Relaxed structures from a DFT study of Sn on Si's site next to interstitial O in SiO2 (P3221)

They can include metastable forms, forms that only their symmetry keeps from distorting, and reference structures, such as a clean host or a free molecule. Many lattices were held, and may come from another functional. Learned potentials proposed many of the starting structures, and made any amorphous part.

A supercell with the defect (49 O, 23 Si and 1 Sn atoms), relaxed in r2SCAN:
73
Lattice="0 -8.5203 -5.416 0 8.5203 -5.416 9.8384 0 -5.416" pbc="T T T"
O 8.225 0.552 -13.74
O 8.662 3.078 -13.225
O 6.591 -1.326 -12.808
Si 9.719 -4.202 -12.668
Si 9.557 4.248 -12.566
Si 7.424 0.01 -12.443
O 8.845 -2.999 -12.034
O 6.396 1.133 -11.935
O 8.609 5.396 -11.945
O 3.32 -0.589 -11.522
O 5.624 3.618 -11.537
O 8.438 -0.471 -11.278
Si 3.819 -1.967 -10.843
Si 8.827 -1.968 -10.785
Si 6.206 2.293 -10.826
Si 8.696 6.533 -10.793
O 5.287 -1.767 -10.216
O 2.745 2.613 -10.21
O 7.626 -6.119 -10.144
O 7.636 2.574 -10.132
O 7.767 -2.531 -9.7
O 2.815 -2.419 -9.664
O 0.287 1.807 -9.661
O 5.182 1.77 -9.693
O 7.868 6.051 -9.479
Si 6.292 -2.306 -9.074
Si 1.335 -2.233 -9.062
Si 3.731 2.058 -9.061
Si 8.665 -6.556 -8.989
Si 8.667 2.037 -9.005
Si 6.485 6.281 -8.704
O 3.117 0.689 -8.475
O 5.74 -3.692 -8.448
O 0.829 -3.626 -8.426
O 8.212 0.64 -8.352
O 5.757 4.89 -8.361
O 3.889 -5.587 -7.98
O 6.375 -1.163 -7.945
O 1.321 -1.109 -7.889
O 3.848 3.144 -7.874
O 8.752 3.182 -7.863
Si 4.73 -4.366 -7.368
Si 2.157 0.142 -7.298
Si 7.26 -0.027 -7.23
Si 4.793 4.26 -7.206
O 3.584 -3.326 -6.913
O 6.291 1.122 -6.655
O 1.171 1.292 -6.731
O 1.396 -7.363 -6.554
O 3.862 5.398 -6.556
O 0.768 -4.844 -6.07
O 5.719 3.609 -6.051
O 8.166 -0.607 -6.018
O 3.06 -0.295 -6.033
O 0.658 3.711 -5.952
Sn 3.719 -2.015 -5.506
O 5.688 -1.938 -5.53
Si 1.29 -6.218 -5.417
Si 6.201 2.188 -5.45
Si 1.213 2.288 -5.447
O 2.71 2.448 -4.876
O 0.372 6.753 -4.861
O 0.467 -1.85 -4.734
O 5.146 1.605 -4.386
O 0.272 1.757 -4.251
O 5.538 -1.229 -4.201
O 2.843 -2.636 -3.91
Si 3.701 1.862 -3.741
Si 1.324 -2.336 -3.45
O 3.11 0.513 -3.08
O 0.676 -3.692 -2.89
O 1.293 -1.195 -2.303
Si 2.281 -0.02 -1.794

A supercell with the defect (49 O, 23 Si and 1 Sn atoms), relaxed in HSE06:
73
Lattice="0 -8.5203 -5.416 0 8.5203 -5.416 9.8384 0 -5.416" pbc="T T T"
O 8.23 0.564 -13.732
O 8.673 3.085 -13.234
O 6.622 -1.329 -12.802
Si 9.723 -4.2 -12.671
Si 9.564 4.248 -12.567
Si 7.439 0.011 -12.438
O 8.856 -3.006 -12.022
O 6.409 1.125 -11.923
O 8.615 5.388 -11.944
O 3.328 -0.597 -11.529
O 5.634 3.609 -11.545
O 8.457 -0.471 -11.281
Si 3.818 -1.97 -10.842
Si 8.826 -1.967 -10.784
Si 6.203 2.286 -10.824
Si 8.69 6.523 -10.796
O 5.275 -1.765 -10.201
O 2.728 2.619 -10.196
O 7.605 -6.119 -10.128
O 7.619 2.57 -10.113
O 7.757 -2.518 -9.709
O 2.801 -2.417 -9.677
O 0.268 1.812 -9.679
O 5.163 1.769 -9.709
O 7.864 6.039 -9.489
Si 6.291 -2.297 -9.071
Si 1.327 -2.226 -9.072
Si 3.726 2.067 -9.06
Si 8.659 -6.55 -8.99
Si 8.663 2.04 -9
Si 6.495 6.286 -8.697
O 3.117 0.706 -8.462
O 5.756 -3.683 -8.442
O 0.826 -3.611 -8.423
O 8.222 0.643 -8.342
O 5.77 4.899 -8.344
O 3.923 -5.591 -7.999
O 6.378 -1.156 -7.944
O 1.319 -1.095 -7.912
O 3.861 3.156 -7.884
O 8.758 3.188 -7.868
Si 4.75 -4.373 -7.377
Si 2.15 0.144 -7.303
Si 7.266 -0.027 -7.231
Si 4.803 4.263 -7.204
O 3.596 -3.345 -6.925
O 6.309 1.127 -6.661
O 1.171 1.289 -6.726
O 1.409 -7.371 -6.543
O 3.873 5.394 -6.548
O 0.777 -4.853 -6.087
O 5.718 3.601 -6.053
O 8.159 -0.621 -6.023
O 3.039 -0.324 -6.046
O 0.661 3.704 -5.958
Sn 3.684 -2.039 -5.531
O 5.634 -1.924 -5.476
Si 6.196 2.182 -5.454
Si 1.286 -6.221 -5.419
Si 1.207 2.284 -5.446
O 2.696 2.445 -4.866
O 0.362 6.752 -4.865
O 0.458 -1.851 -4.722
O 5.128 1.587 -4.418
O 0.258 1.761 -4.259
O 5.554 -1.225 -4.185
O 2.831 -2.633 -3.928
Si 3.701 1.858 -3.749
Si 1.323 -2.332 -3.446
O 3.11 0.521 -3.074
O 0.684 -3.684 -2.88
O 1.306 -1.192 -2.305
Si 2.29 -0.021 -1.792

A supercell with the defect (49 O, 23 Si and 1 Sn atoms), relaxed in PBEsol:
73
Lattice="0 -8.5203 -5.416 0 8.5203 -5.416 9.8384 0 -5.416" pbc="T T T"
O 8.222 0.531 -13.756
O 8.649 3.069 -13.216
O 6.6 -1.354 -12.776
Si 9.715 -4.207 -12.666
Si 9.556 4.25 -12.572
Si 7.424 0.007 -12.44
O 8.834 -2.993 -12.047
O 8.601 5.421 -11.983
O 6.383 1.138 -11.949
O 3.327 -0.564 -11.511
O 5.621 3.64 -11.512
O 8.453 -0.449 -11.264
Si 3.82 -1.961 -10.844
Si 8.836 -1.962 -10.786
Si 6.211 2.295 -10.823
Si 8.692 6.539 -10.802
O 7.649 -6.11 -10.166
O 5.302 -1.766 -10.228
O 2.768 2.608 -10.228
O 7.656 2.584 -10.146
O 7.788 -2.536 -9.683
O 2.823 -2.421 -9.652
O 5.204 1.752 -9.672
O 0.308 1.791 -9.647
O 7.868 6.021 -9.491
Si 6.296 -2.32 -9.074
Si 1.33 -2.237 -9.061
Si 3.737 2.042 -9.058
Si 8.671 -6.564 -8.992
Si 8.671 2.024 -9.003
Si 6.488 6.275 -8.699
O 5.749 -3.725 -8.465
O 3.117 0.661 -8.484
O 0.827 -3.648 -8.441
O 8.2 0.611 -8.372
O 5.75 4.872 -8.381
O 3.872 -5.6 -7.951
O 6.349 -1.184 -7.923
O 1.297 -1.119 -7.871
O 3.831 3.127 -7.856
O 8.74 3.161 -7.841
Si 4.728 -4.366 -7.364
Si 2.137 0.146 -7.295
Si 7.241 -0.029 -7.228
Si 4.783 4.261 -7.209
O 3.579 -3.303 -6.937
O 1.151 1.321 -6.753
O 6.27 1.142 -6.679
O 1.377 -7.359 -6.576
O 3.839 5.409 -6.573
O 0.774 -4.828 -6.052
O 8.16 -0.58 -6.002
O 3.021 -0.267 -5.998
O 5.72 3.636 -6.038
O 0.645 3.736 -5.927
Sn 3.709 -1.997 -5.521
O 5.675 -1.823 -5.519
Si 6.205 2.201 -5.453
Si 1.297 -6.221 -5.419
Si 1.214 2.299 -5.445
O 2.724 2.472 -4.888
O 0.377 6.765 -4.871
O 0.493 -1.851 -4.751
O 5.163 1.609 -4.37
O 5.55 -1.19 -4.163
O 0.291 1.741 -4.235
O 2.874 -2.656 -3.913
Si 3.702 1.863 -3.741
Si 1.343 -2.353 -3.457
O 3.105 0.496 -3.102
O 0.694 -3.725 -2.91
O 1.294 -1.219 -2.291
Si 2.279 -0.023 -1.799

A supercell with the defect (49 O, 23 Si and 1 Sn atoms), relaxed in RPBE:
73
Lattice="0 -8.5203 -5.416 0 8.5203 -5.416 9.8384 0 -5.416" pbc="T T T"
O 8.207 0.521 -13.78
O 8.635 3.053 -13.193
O 6.563 -1.35 -12.78
Si 9.703 -4.209 -12.658
Si 9.546 4.248 -12.566
Si 7.4 0.011 -12.454
O 8.813 -2.992 -12.042
O 6.357 1.152 -11.971
O 8.588 5.419 -11.969
O 3.325 -0.548 -11.508
O 5.626 3.662 -11.494
O 8.433 -0.435 -11.27
Si 3.812 -1.955 -10.846
Si 8.826 -1.949 -10.785
Si 6.22 2.303 -10.824
Si 8.69 6.548 -10.791
O 7.677 -6.078 -10.183
O 5.302 -1.759 -10.239
O 2.788 2.615 -10.243
O 7.682 2.586 -10.164
O 7.792 -2.532 -9.665
O 5.229 1.748 -9.656
O 2.824 -2.426 -9.645
O 0.326 1.783 -9.633
O 7.879 6.024 -9.466
Si 6.289 -2.313 -9.071
Si 1.327 -2.238 -9.051
Si 3.747 2.035 -9.062
Si 8.676 -6.564 -8.993
Si 8.688 2.022 -9.006
Si 6.472 6.27 -8.708
O 5.745 -3.729 -8.467
O 3.121 0.639 -8.515
O 0.817 -3.66 -8.445
O 8.224 0.595 -8.388
O 5.738 4.859 -8.389
O 3.881 -5.635 -7.92
O 6.323 -1.161 -7.928
O 1.297 -1.129 -7.841
O 3.816 3.108 -7.84
O 8.724 3.151 -7.826
Si 4.723 -4.374 -7.359
Si 2.158 0.144 -7.297
Si 7.244 -0.018 -7.239
Si 4.768 4.259 -7.205
O 3.545 -3.326 -6.954
O 6.276 1.168 -6.695
O 1.176 1.324 -6.747
O 1.363 -7.346 -6.592
O 3.811 5.41 -6.58
O 0.772 -4.812 -6.035
O 8.153 -0.569 -5.997
O 3.084 -0.253 -6.017
O 5.717 3.66 -6.021
O 0.672 3.755 -5.932
Sn 3.696 -2.02 -5.521
O 5.681 -1.943 -5.513
Si 6.22 2.218 -5.454
Si 1.303 -6.215 -5.418
Si 1.243 2.316 -5.442
O 2.76 2.5 -4.886
O 0.38 6.791 -4.863
O 0.494 -1.819 -4.761
O 5.198 1.605 -4.354
O 5.537 -1.196 -4.188
O 0.325 1.754 -4.222
O 2.856 -2.682 -3.9
Si 3.723 1.853 -3.738
Si 1.322 -2.352 -3.457
O 3.104 0.477 -3.122
O 0.658 -3.731 -2.933
O 1.273 -1.221 -2.282
Si 2.27 -0.02 -1.806
